Relaxed surfaces of La3CuSiSe7 (P63)

Miller indices refer to the conventional cell with roughly a = 10.8 Å, c = 6.1 Å. A slab's termination, or an adsorbate's site, needn't be the most stable one. Unless it was free, the lattice is the bulk crystal's, which may come from another functional.

A (10-10) slab (4 Cu, 12 La, 28 Se and 4 Si atoms), relaxed in r2SCAN:
48
Lattice="6.1356 0 0 0 10.7746 0 0 0 33.8494" pbc="T T F"
Se 1.266 3.708 7.85
Se 1.356 7.401 8.378
Si 0.525 5.386 9.133
La 0.103 10.056 9.203
Se 4.415 5.448 9.256
Se 3.098 10.451 9.703
La 2.988 2.833 10.098
Se 6.037 1.791 10.718
La 3.058 7.575 11.001
Se 1.378 5.119 11.293
Se 6.066 8.549 11.534
Cu 3.001 0.028 12.106
Cu 5.967 0.025 12.288
Se 2.975 2.228 13.028
Se 4.491 5.752 13.31
La 6.129 3.182 13.406
Se 2.991 9.002 13.681
La 0.028 8.183 14.464
Se 6.049 0.422 14.611
Se 1.368 5.386 15.404
Si 3.616 5.392 15.382
La 3.063 0.578 15.536
Se 4.5 3.418 16.116
Se 4.499 7.029 16.723
Se 1.431 9.132 17.127
Se 1.432 1.969 17.733
La 6.131 4.809 18.314
Se 4.436 0.001 18.445
Si 0.548 10.77 18.468
Se 2.981 4.965 19.238
La 3.096 7.979 19.386
Se 6.058 7.16 20.168
La 3.061 2.205 20.444
Se 1.423 10.409 20.54
Se 6.043 3.159 20.822
Cu 2.899 5.363 21.562
Cu 6.069 5.36 21.743
Se 2.998 7.613 22.316
Se 4.446 0.268 22.556
La 6.126 8.587 22.848
Se 2.97 3.597 23.131
La 6.056 2.554 23.752
Se 0.03 5.711 24.146
La 3.17 6.106 24.646
Se 1.347 10.714 24.593
Si 3.593 0.002 24.717
Se 4.424 8.761 25.472
Se 4.333 1.679 25.999

A (10-10) slab (4 Cu, 12 La, 28 Se and 4 Si atoms), relaxed in r2SCAN:
48
Lattice="6.1356 0 0 0 10.7746 0 0 0 34.3022" pbc="T T F"
Cu 1.74 0.149 8.644
Se 2.761 2.274 8.646
Se 4.614 5.681 8.828
Se 2.83 8.901 9.132
La 0.043 3.1 9.311
Se 5.914 0.285 10.037
La 0.134 8.124 9.97
Si 3.75 5.374 10.905
Se 1.484 5.385 10.966
La 3.148 0.47 11.144
Se 4.515 3.391 11.794
Se 4.586 7.026 12.253
Se 1.471 9.11 12.697
Se 1.48 1.954 13.252
La 0.098 4.842 13.844
Si 0.609 10.764 14.027
Se 4.497 10.758 14.061
Se 3.056 4.994 14.823
La 3.145 7.982 15.007
Se 6.12 7.217 15.649
La 3.143 2.232 15.962
Se 1.495 10.441 16.112
Se 6.123 3.157 16.325
Cu 6.06 5.381 17.147
Cu 2.992 5.394 17.155
Se 3.055 7.617 17.978
Se 4.563 0.334 18.19
La 0.076 8.542 18.341
Se 3.052 3.558 18.653
La 0.077 2.792 19.295
Se 6.124 5.78 19.479
Se 1.43 0.016 20.241
Si 3.676 0.01 20.275
La 3.165 5.933 20.458
Se 4.548 8.82 21.05
Se 4.539 1.664 21.605
Se 1.518 3.748 22.049
Se 1.447 7.384 22.508
La 0.08 10.305 23.158
Se 4.552 5.39 23.336
Si 0.682 5.4 23.397
La 3.202 2.65 24.333
Se 2.846 10.49 24.266
La 3.11 7.675 24.992
Se 5.898 1.874 25.17
Se 1.546 5.093 25.475
Se 5.829 8.5 25.656
Cu 4.808 10.626 25.658

A (10-11) slab (4 Cu, 12 La, 28 Se and 4 Si atoms), relaxed in r2SCAN with the first 16 atoms held:
48
Lattice="10.7746 0 0 5.3873 11.1676 0 0 0 25.8977" pbc="T T F"
Se 2.221 0.64 11.213
Si 10.775 7.182 11.345
Cu 5.387 11.083 11.615
Se 5.717 1.635 12.368
La 13.01 10.182 12.395
Se 12.747 7.029 12.492
Se 9.132 6.553 12.806
Se 11.17 3.587 12.947
La 7.986 9.381 12.921
Se 4.992 9.164 12.951
La 8.176 3.474 13.134
La 3.152 2.673 13.66
Se 5.387 5.033 13.738
Cu 10.775 1.601 14.179
Se 10.775 9.318 14.592
Se 8.553 0.944 14.685
Se 0.461 0.513 7.885
La 8.361 0.259 8.404
Se 5.463 1.363 8.559
La 8.45 10.482 8.868
Cu 5.426 9.659 9.154
Se 10.82 5.837 9.53
Se 14.002 8.882 9.476
Se 7.117 8.199 9.868
La 11.439 2.971 10.088
Se 6.991 4.427 10.277
Si 5.457 2.791 10.404
Se 3.487 3.976 10.509
Se 10.489 9.391 10.841
Se 9.019 1.357 10.926
La 4.87 6.668 11.157
Se 1.814 0.312 14.938
La 11.362 6.17 15.018
Si 5.381 6.196 15.828
Se 6.928 7.874 15.769
Se 5.115 1.6 15.935
Se 9.037 4.559 15.867
Se 14.141 7.319 16.054
La 15.501 9.968 16.093
Se 2.181 3.969 16.189
Cu 10.784 3.139 16.554
Si 10.803 10.559 16.564
La 7.676 2.405 17.262
La 2.581 1.464 17.595
Se 5.718 4.784 17.551
Se 12.761 10.529 17.704
Se 10.459 1.313 18.039
Se 9.168 10.004 17.986

A (10-12) slab (8 Cu, 24 La, 56 Se and 8 Si atoms), relaxed in r2SCAN with the first 41 atoms held:
96
Lattice="10.7746 0 0 0 19.6449 0 0 0 26.8469" pbc="T T F"
Se 5.782 12.014 11.342
Se 0 6.335 11.512
La 2.788 11.855 11.493
Se 8.948 1.406 11.6
Si 5.387 3.125 11.706
Se 2.221 0.756 11.814
La 8.539 10.945 11.792
Se 7.359 15.455 11.802
Cu 5.387 9.774 12.013
Se 3.745 14.913 11.98
Cu 0 19.597 12.013
Se 7.03 4.66 12.122
Se 3.415 4.118 12.3
Se 3.166 9.009 12.33
Se 7.214 8.359 12.544
Se 0 13.203 12.483
La 7.623 18.523 12.53
Se 10.38 17.396 12.802
La 2.599 17.613 12.829
Se 5.717 1.415 13.188
La 4.834 6.669 13.198
Si 0 7.038 13.649
Se 10.445 9.293 13.828
La 5.941 13.935 14.039
Se 0.395 3.149 14.256
La 8.176 2.991 14.407
Se 5.387 17.116 14.426
Se 3.561 12.187 14.515
Si 0 13.905 14.62
La 3.152 2.081 14.707
Se 1.972 6.591 14.716
Se 7.609 11.537 14.728
Cu 0 0.91 14.927
Se 9.132 6.049 14.894
Cu 5.387 10.732 14.927
Se 1.643 15.441 15.036
Se 8.553 0.144 15.244
Se 8.803 14.899 15.214
Se 5.387 4.339 15.398
La 2.235 9.659 15.444
Se 1.826 19.139 15.458
Se 10.399 7.471 7.811
Si 0 5.391 8.258
Se 0.54 1.277 8.45
La 5.937 11.955 8.497
Se 5.42 14.922 8.529
Se 3.581 10.297 8.627
Se 2.015 4.721 8.688
La 8.423 1.148 8.848
Se 8.964 4.236 8.781
Se 7.592 9.639 8.937
Se 8.802 13.188 9.028
Se 1.675 13.645 8.989
La 3.129 0.08 9.217
Cu 5.375 8.884 9.216
Si 0.022 12.277 9.158
Cu 0.035 18.731 9.171
Se 8.586 17.975 9.266
Se 5.465 2.245 9.546
Se 1.781 17.237 9.612
La 2.314 7.817 9.689
Se 4.961 6.658 9.807
La 7.861 6.924 10.049
Se 0.265 10.313 10.122
La 10.171 15.702 10.381
Si 5.399 15.73 10.603
Se 5.131 18.029 10.749
La 0.604 3.191 11.196
Se 5.091 8.509 15.594
Se 0.275 12.136 16.043
La 8.308 8.757 16.056
La 10.247 17.268 16.547
Se 5.098 0.409 16.677
Si 5.38 17.76 16.671
La 0.528 5.368 17.002
Se 5.691 13.952 17.099
Se 9.04 3.382 17.313
La 2.628 13.762 17.324
Se 0.134 8.309 17.417
Se 2.168 2.804 17.48
La 8.51 13.094 17.528
Cu 0.021 1.868 17.649
Si 5.447 4.921 17.7
Cu 5.417 11.704 17.739
Se 7.302 17.457 17.845
Se 3.617 16.926 17.884
La 7.695 0.944 18.093
Se 7.109 6.486 18.097
Se 3.226 10.9 18.149
Se 3.49 6.048 18.237
La 2.579 0.095 18.294
Se 7.329 10.465 18.426
Se 10.767 14.97 18.427
La 5.024 8.561 18.538
Se 10.466 19.429 18.74
Se 5.723 3.113 19.03

A (0001) slab (4 Cu, 12 La, 28 Se and 4 Si atoms), relaxed in r2SCAN with the first 22 atoms held:
48
Lattice="10.7746 0 0 -5.3873 9.3311 0 0 0 28.7297" pbc="T T F"
Se 5.717 1.023 11.762
Se 3.415 3.869 11.762
Se 7.03 4.439 11.762
Cu 0 0 13.256
Se 0.395 2.337 13.318
Se -3.561 7.821 13.318
Se 3.166 8.505 13.318
La 3.152 1.181 13.412
La 8.176 2.139 13.412
La 4.834 6.011 13.412
Si 0 6.221 13.956
Se 5.387 3.11 14.774
Se -1.643 4.892 14.83
Se 1.972 5.463 14.83
Se -0.329 8.308 14.83
Cu 0 0 16.324
Se 2.221 0.826 16.386
Se 8.948 1.511 16.386
Se 4.992 6.994 16.386
La 0.553 3.32 16.48
La -2.788 7.192 16.48
La 2.235 8.15 16.48
Si 0 6.221 8.362
Se -1.68 4.85 8.54
Se 2.027 5.451 8.54
Se -0.347 8.361 8.54
Se 2.197 0.819 10.261
Se 8.967 1.494 10.261
Se 4.998 7.019 10.261
Cu 0 0 10.368
La 0.531 3.246 10.422
La -2.842 7.248 10.422
La 2.31 8.168 10.422
Si 5.387 3.11 11.064
Se 0 6.221 11.688
Si 5.387 3.11 17.036
Se 0 6.221 17.693
Se 5.591 0.945 17.777
Se 3.41 4.016 17.777
Se 7.161 4.37 17.777
Cu 0 0 19.376
La 3.071 1.489 19.429
La 7.95 1.914 19.429
La 5.142 5.927 19.429
Se 0.211 2.365 19.486
Se -3.445 7.966 19.486
Se 3.234 8.331 19.486
Se 5.387 3.11 20.769
